Relaxed crystal structures

NbO(PO4) (P21/c), relaxed in HSE06:
{"group": "P2_1/c", "cell": {"a": 13.128, "b": 5.348, "c": 13.386, "beta": 120.6}, "sites": [["Nb", "4e", 0.0623, 0.2471, 0.1975], ["Nb", "4e", 0.4375, 0.7489, 0.1352], ["P", "4e", 0.1537, 0.7437, 0.091], ["P", "4e", 0.3461, 0.2459, 0.9374], ["O", "4e", 0.0035, 0.5146, 0.2461], ["O", "4e", 0.0807, 0.7451, 0.4583], ["O", "4e", 0.1243, 0.5329, 0.6419], ["O", "4e", 0.1308, 0.4986, 0.1333], ["O", "4e", 0.215, 0.2487, 0.3424], ["O", "4e", 0.2849, 0.7429, 0.6278], ["O", "4e", 0.3717, 0.0017, 0.0038], ["O", "4e", 0.3721, 0.0298, 0.5163], ["O", "4e", 0.4197, 0.2383, 0.3782], ["O", "4e", 0.499, 0.0122, 0.2438]]}

KNbO3 (P4mm), relaxed in HSE06:
{"group": "P4mm", "cell": {"a": 3.954, "c": 4.15}, "sites": [["K", "1a", 0, 0, 0], ["Nb", "1b", 0.5, 0.5, 0.5181], ["O", "1b", 0.5, 0.5, 0.9555], ["O", "2c", 0.5, 0, 0.468]]}

K2NbO3F (I4mm), relaxed in HSE06:
{"group": "I4mm", "cell": {"a": 3.946, "c": 13.83}, "sites": [["Nb", "2a", 0, 0, 0], ["O", "2a", 0, 0, 0.1302], ["O", "4b", 0, 0.5, 0.9834], ["F", "2a", 0, 0, 0.836], ["K", "2a", 0, 0, 0.6459], ["K", "2a", 0, 0, 0.3392]]}

K2NbO3Cl (I4mm), relaxed in r2SCAN:
{"group": "I4mm", "cell": {"a": 3.935, "c": 17.347}, "sites": [["Nb", "2a", 0, 0, 0], ["O", "2a", 0, 0, 0.1025], ["O", "4b", 0, 0.5, 0.9801], ["Cl", "2a", 0, 0, 0.8069], ["K", "2a", 0, 0, 0.6332], ["K", "2a", 0, 0, 0.3658]]}

KNaNb2O6 (P4mm), relaxed in HSE06:
{"group": "P4mm", "cell": {"a": 5.559, "c": 4.091}, "sites": [["K", "1a", 0, 0, 0], ["Na", "1b", 0.5, 0.5, 0.0672], ["Nb", "2c", 0.5, 0, 0.5201], ["O", "2c", 0.5, 0, 0.9649], ["O", "4d", 0.2518, 0.2518, 0.4662]]}

K2TaNbO6 (P4mm), relaxed in HSE06:
{"group": "P4mm", "cell": {"a": 3.969, "c": 8.125}, "sites": [["K", "1a", 0, 0, 0], ["K", "1a", 0, 0, 0.4975], ["Nb", "1b", 0.5, 0.5, 0.2565], ["Ta", "1b", 0.5, 0.5, 0.7558], ["O", "1b", 0.5, 0.5, 0.4846], ["O", "1b", 0.5, 0.5, 0.9852], ["O", "2c", 0.5, 0, 0.2386], ["O", "2c", 0.5, 0, 0.7369]]}

K2TaNbO6 (P4/mmm), relaxed in HSE06:
{"group": "P4/mmm", "cell": {"a": 3.983, "c": 7.967}, "sites": [["K", "2h", 0.5, 0.5, 0.2489], ["Nb", "1a", 0, 0, 0], ["Ta", "1b", 0, 0, 0.5], ["O", "2g", 0, 0, 0.2496], ["O", "2f", 0, 0.5, 0], ["O", "2e", 0, 0.5, 0.5]]}
